Relaxed structures from a DFT study of N on O's site in amorphous InGaZnO4 (cooled at 270 K/ps)

They can include metastable forms and reference structures, such as a clean host or a free molecule. Learned potentials proposed many of the starting structures, and made any amorphous part.

A periodic cell (Ga24In24NO95Zn24, charge -1), relaxed in HSE06:
168
Lattice="12.9558 0 0 0 12.9558 0 0 0 12.9558" pbc="T T T"
O 4.544 4.439 0.134
O 9.446 6.804 0.329
Ga 10.136 5.119 0.395
Zn 4.537 11.834 0.497
O 10.568 1.408 0.603
Zn 4.459 2.102 0.671
Zn 7.562 3.483 0.745
Ga 1.91 10.854 0.819
Ga 5.262 6.025 0.929
O 6.077 10.601 0.969
O 7.895 12.844 1.083
Zn 12.302 0.117 1.249
O 2.539 1.455 1.238
O 11.708 4.606 1.214
O 3.73 7.005 1.33
O 9.319 3.814 1.371
In 0.438 5.776 1.423
O 9.779 9.734 1.385
O 1.764 4.189 1.454
O 12.214 7.796 1.502
O 0.408 11.408 1.606
O 4.923 0.34 1.701
O 6.185 2.597 1.805
Ga 10.92 2.863 1.82
Zn 9.9 7.842 1.82
O 3.336 10.605 1.905
O 12.595 1.913 1.991
In 11.765 10.211 2.023
Zn 9.06 11.506 2.023
Ga 1.326 2.545 2.126
Ga 6.626 0.789 2.185
O 6.203 5.399 2.373
O 10.858 12.127 2.419
Ga 6.138 10.252 2.817
O 5.793 8.501 2.88
Zn 3.337 0.637 2.966
Zn 3.885 7.995 2.977
Ga 5.727 3.803 3.209
O 7.832 10.786 3.316
O 0.959 6.246 3.378
O 10.282 7.118 3.489
O 10.416 2.41 3.551
O 3.968 3.901 3.629
Zn 10.793 0.545 3.72
Zn 6.163 6.81 3.824
In 12.319 7.459 3.788
O 12.41 9.517 3.842
Ga 3.257 10.817 3.757
O 7.254 0.645 3.892
O 1.69 2.094 3.89
Zn 2.782 5.542 3.892
O 5.062 11.307 3.92
O 2.256 12.295 4.082
O 4.455 1.453 4.394
O 7.094 3.482 4.446
O 3.032 9.138 4.402
N 4.335 6.633 4.609
Ga 3.141 2.737 4.924
Ga 7.975 1.913 5.033
O 7.616 6.631 5.015
Ga 8.389 11.218 4.97
O 9.506 12.713 5.117
Zn 11.178 3.047 5.167
In 9.371 7.67 5.269
In 5.535 12.889 5.267
In 1.144 0.519 5.374
O 12.014 0.853 5.425
O 9.379 9.767 5.53
O 2.405 4.443 5.609
In 8.159 4.748 5.692
Ga 4.022 8.173 5.684
Zn 12.346 9.643 5.716
O 11.56 7.71 5.848
O 9.331 2.824 6.003
O 12.182 4.292 6.187
O 7.097 11.603 6.22
Zn 4.083 5.532 6.277
O 2.459 1.713 6.409
O 9.79 5.835 6.432
O 5.348 9.238 6.421
Ga 10.824 12.778 6.407
O 6.866 1.406 6.496
Ga 1.003 4.499 6.789
O 11.442 11.115 6.826
Ga 11.588 6.094 6.866
O 4.308 12.347 6.863
O 0.836 9.49 6.985
O 3.248 7.204 7.074
O 0.408 6.19 7.37
O 8.457 8.166 7.492
O 0.949 12.58 7.501
O 4.838 4.406 7.636
O 7.406 4.584 7.583
Ga 6.638 8.509 7.552
In 9.794 9.846 7.574
O 9.811 0.54 7.835
In 7.732 12.775 7.757
Zn 10.303 2.482 7.922
In 1.54 7.851 7.916
In 6.2 2.691 8.015
In 4.716 10.691 7.96
In 3.006 0.569 8.085
Zn 8.833 6.208 8.203
O 1.739 3.756 8.272
O 5.723 7.124 8.272
In 0.026 10.709 8.407
O 12.155 2.151 8.618
Ga 0.067 0.588 8.832
O 10.753 6.431 8.804
O 11.353 9.301 8.786
O 4.334 2.02 8.927
Ga 6.263 5.431 8.875
O 3.354 9.408 8.865
O 6.418 9.831 8.856
O 8.846 11.198 8.903
O 9.695 3.802 9.12
In 3.545 4.024 9.231
O 6.927 0.909 9.253
O 3.944 12.096 9.547
In 4.161 7.614 9.632
O 11.926 12.237 9.608
O 1.605 1.059 9.778
O 7.778 6.145 9.813
O 2.057 7.157 9.794
In 0.706 3.097 9.944
O 6.466 3.634 9.892
Ga 10.946 7.952 9.913
In 9.929 12.7 9.933
Ga 10.877 4.935 9.95
O 4.734 5.615 10.132
Zn 7.887 9.816 10.07
O 12.641 4.852 10.172
O 0.981 10.511 10.222
In 5.181 0.69 10.473
In 2.983 10.51 10.685
In 8.404 3.429 10.776
Ga 0.958 6.061 10.767
O 9.369 8.416 10.77
O 10.108 1.52 10.945
O 2.236 4.482 10.852
O 12.337 7.357 10.912
Zn 12.659 11.361 11.392
Zn 5.603 4.455 11.493
O 9.996 4.782 11.537
O 4.183 8.836 11.499
O 3.924 1.756 11.797
In 8.03 6.716 11.761
O 9.007 12.134 11.819
O 0.532 2.563 11.931
O 5.761 12.271 11.875
Zn 11.802 1.676 11.971
O 7.603 9.866 11.969
In 1.942 0.941 12.076
O 7.734 2.078 12.238
O 7.371 4.748 12.25
O 12.939 0.028 12.322
Zn 9.662 9.698 12.34
O 11.603 10.071 12.381
O 2.781 11.855 12.412
Ga 9.087 0.923 12.584
O 1.316 6.52 12.586
In 12.839 8.401 12.557
Ga 7.268 11.609 12.607
Zn 2.631 4.345 12.709
Zn 5.853 9.04 12.712
O 6.233 7.176 12.772
Zn 2.961 7.872 12.783
O 1.686 9.323 12.797
